Relaxed crystal structures

KNdTe4 (P4/nbm), relaxed in PBE:
{"group": "P4/nbm", "origin": 2, "cell": {"a": 6.95, "c": 8.996}, "sites": [["K", "2a", 0.25, 0.25, 0], ["Nd", "2b", 0.25, 0.25, 0.5], ["Te", "8m", 0.106, 0.894, 0.2868]]}

KNdTe2 (Fd-3m), relaxed in PBE:
{"group": "Fd-3m", "origin": 2, "cell": {"a": 13.421}, "sites": [["K", "16c", 0, 0, 0], ["Nd", "16d", 0.5, 0.5, 0.5], ["Te", "32e", 0.2609, 0.2609, 0.2609]]}

CsNdMgTe3 (Cmcm), relaxed in PBE:
{"group": "Cmcm", "cell": {"a": 4.641, "b": 17.312, "c": 12.191}, "sites": [["Cs", "4c", 0, 0.7472, 0.25], ["Nd", "4a", 0, 0, 0], ["Mg", "4c", 0, 0.4661, 0.25], ["Te", "8f", 0, 0.3792, 0.0581], ["Te", "4c", 0, 0.0627, 0.25]]}

CsAgNd2Te4 (Cmcm), relaxed in PBE:
{"group": "Cmcm", "cell": {"a": 4.614, "b": 15.9, "c": 16.154}, "sites": [["Cs", "4c", 0, 0.3823, 0.25], ["Nd", "8f", 0, 0.1313, 0.0661], ["Ag", "4c", 0, 0.6621, 0.25], ["Te", "4c", 0, 0.0626, 0.25], ["Te", "8f", 0, 0.2385, 0.6046], ["Te", "4b", 0, 0.5, 0]]}

LiBaNdTe3 (Cmcm), relaxed in PBE:
{"group": "Cmcm", "cell": {"a": 4.61, "b": 15.089, "c": 11.794}, "sites": [["Ba", "4c", 0, 0.7512, 0.25], ["Nd", "4a", 0, 0, 0], ["Li", "4c", 0, 0.4742, 0.25], ["Te", "8f", 0, 0.3621, 0.064], ["Te", "4c", 0, 0.077, 0.25]]}

Ag3NdTe3 (R-3), no spin, relaxed in PBE:
{"group": "R-3", "cell": {"a": 7.967, "c": 22.103}, "sites": [["Nd", "6c", 0, 0, 0.1656], ["Te", "18f", 0.3359, 0.3509, 0.0902], ["Ag", "18f", 0.3038, 0.3283, 0.959]]}

NdSiTe3 (R-3), relaxed in PBE:
{"group": "R-3", "cell": {"a": 7.494, "c": 23.721}, "sites": [["Nd", "6c", 0, 0, 0.3315], ["Si", "6c", 0, 0, 0.049], ["Te", "18f", 0.3189, -0.0056, 0.083]]}

Cs3NdTe3 (C2/m), no spin, relaxed in PBE:
{"group": "C2/m", "cell": {"a": 10.591, "b": 16.252, "c": 9.425, "beta": 100.45}, "sites": [["Cs", "4g", 0, 0.2445, 0], ["Cs", "4h", 0, 0.1785, 0.5], ["Cs", "4i", 0.6154, 0, 0.3657], ["Nd", "4i", 0.1791, 0, 0.141], ["Te", "8j", 0.311, 0.15, 0.2766], ["Te", "4i", 0.9018, 0, 0.1916]]}

NdInTe2 (Fd-3m), no spin, relaxed in PBE:
{"group": "Fd-3m", "origin": 2, "cell": {"a": 13.219}, "sites": [["In", "16c", 0, 0, 0], ["Nd", "16d", 0.5, 0.5, 0.5], ["Te", "32e", 0.2574, 0.2574, 0.2574]]}

CsNdTe2 (P63/mmc), relaxed in PBE:
{"group": "P6_3/mmc", "cell": {"a": 4.673, "c": 17.896}, "sites": [["Cs", "2d", "1/3", "2/3", 0.75], ["Nd", "2a", 0, 0, 0], ["Te", "4f", "1/3", "2/3", 0.0977]]}

RbNdZnTe3 (Cmcm), relaxed in PBE:
{"group": "Cmcm", "cell": {"a": 4.503, "b": 16.612, "c": 12.017}, "sites": [["Rb", "4c", 0, 0.7495, 0.25], ["Nd", "4a", 0, 0, 0], ["Zn", "4c", 0, 0.4656, 0.25], ["Te", "8f", 0, 0.3742, 0.0674], ["Te", "4c", 0, 0.0657, 0.25]]}
